Relaxed structures from a DFT study of gaseous SiH2(SiMe3); name: dihydrido(trimethylsilyl)silicon

They can include metastable forms and fragments. An ion may have rearranged or come apart. Learned potentials proposed many of the starting structures.

The neutral form of SiH2(SiMe3) (3 C, 11 H and 2 Si atoms, doublet), relaxed in ωB97X-D3(BJ):
16
pbc="F F F"
Si 1.137 -1.953 0.629
H 2.426 -1.716 1.343
H 1.389 -2.909 -0.489
C -0.335 0.972 1.599
Si -0.041 -0.034 0.045
C 0.934 0.989 -1.192
C -1.672 -0.553 -0.717
H -0.882 1.899 1.36
H -0.927 0.405 2.334
H 0.617 1.255 2.076
H 0.369 1.897 -1.464
H 1.903 1.304 -0.774
H 1.13 0.421 -2.114
H -1.513 -1.176 -1.612
H -2.279 -1.133 -0.004
H -2.255 0.333 -1.021

The cation of SiH2(SiMe3) (3 C, 11 H and 2 Si atoms, charge +1, singlet), relaxed in ωB97X-D3(BJ):
16
pbc="F F F"
Si 1.21 -1.797 0.479
H 1.148 -2.568 1.744
H 2.09 -2.509 -0.48
C -0.335 0.999 1.614
Si -0.05 0.16 -0.014
C 0.966 1.109 -1.24
C -1.57 -0.638 -0.74
H -0.986 1.873 1.445
H -0.844 0.342 2.336
H 0.6 1.366 2.064
H 0.384 1.988 -1.566
H 1.907 1.48 -0.806
H 1.197 0.514 -2.137
H -1.356 -1.215 -1.653
H -2.103 -1.28 -0.022
H -2.259 0.176 -1.024

The anion of SiH2(SiMe3) (3 C, 11 H and 2 Si atoms, charge -1, singlet), relaxed in ωB97X-D3(BJ):
16
pbc="F F F"
Si 1.877 -1.418 -1.001
H 1.497 -0.974 -2.425
H 0.986 -2.673 -0.991
C -1.529 -0.197 -0.774
Si 0.222 -0.094 -0.03
C -0.033 -0.475 1.819
C 0.647 1.762 -0.085
H -1.507 0.087 -1.839
H -1.906 -1.231 -0.717
H -2.243 0.466 -0.25
H 0.909 -0.333 2.375
H -0.344 -1.525 1.957
H -0.805 0.175 2.27
H 0.758 2.1 -1.13
H 1.604 1.953 0.428
H -0.136 2.377 0.395

The neutral form of SiH(SiMe3) (3 C, 10 H and 2 Si atoms, singlet), relaxed in ωB97X-D3(BJ):
15
pbc="F F F"
Si 2.579 0.585 0.15
H 2.42 1.244 -1.216
C -0.299 -0.716 1.747
Si 0.274 0.044 0.127
C -0.779 1.557 -0.245
C 0.061 -1.224 -1.25
H -1.36 -1.011 1.692
H 0.29 -1.614 1.993
H -0.188 -0.006 2.582
H -1.846 1.281 -0.276
H -0.51 1.998 -1.217
H -0.66 2.335 0.526
H 0.675 -2.123 -1.079
H -0.992 -1.549 -1.305
H 0.338 -0.802 -2.229

The cation of SiH(SiMe3) (3 C, 10 H and 2 Si atoms, charge +1, doublet), relaxed in ωB97X-D3(BJ):
15
pbc="F F F"
Si 2.178 -0.23 0.513
H 3.013 0.514 -0.476
C -1.154 -0.828 1.452
Si -0.065 0.113 0.306
C -0.579 1.792 -0.253
C 0.638 -0.983 -1.13
H -2.128 -1.012 0.968
H -0.715 -1.796 1.733
H -1.339 -0.248 2.369
H -1.514 1.705 -0.833
H 0.18 2.268 -0.89
H -0.778 2.444 0.611
H 1.698 -1.356 -1.178
H 0.061 -1.921 -1.101
H 0.505 -0.464 -2.091

The anion of SiH(SiMe3) (3 C, 10 H and 2 Si atoms, charge -1, doublet), relaxed in ωB97X-D3(BJ):
15
pbc="F F F"
Si 2.276 1.212 -0.955
H 1.506 1.486 -2.267
C 0.634 -0.473 1.695
Si 0.382 0.171 -0.081
C -1.171 1.271 0.042
C -0.223 -1.357 -1.049
H -0.276 -0.964 2.088
H 1.461 -1.202 1.728
H 0.898 0.356 2.373
H -2.031 0.718 0.463
H -1.455 1.646 -0.957
H -0.976 2.148 0.681
H 0.566 -2.127 -1.091
H -1.122 -1.806 -0.585
H -0.469 -1.079 -2.087
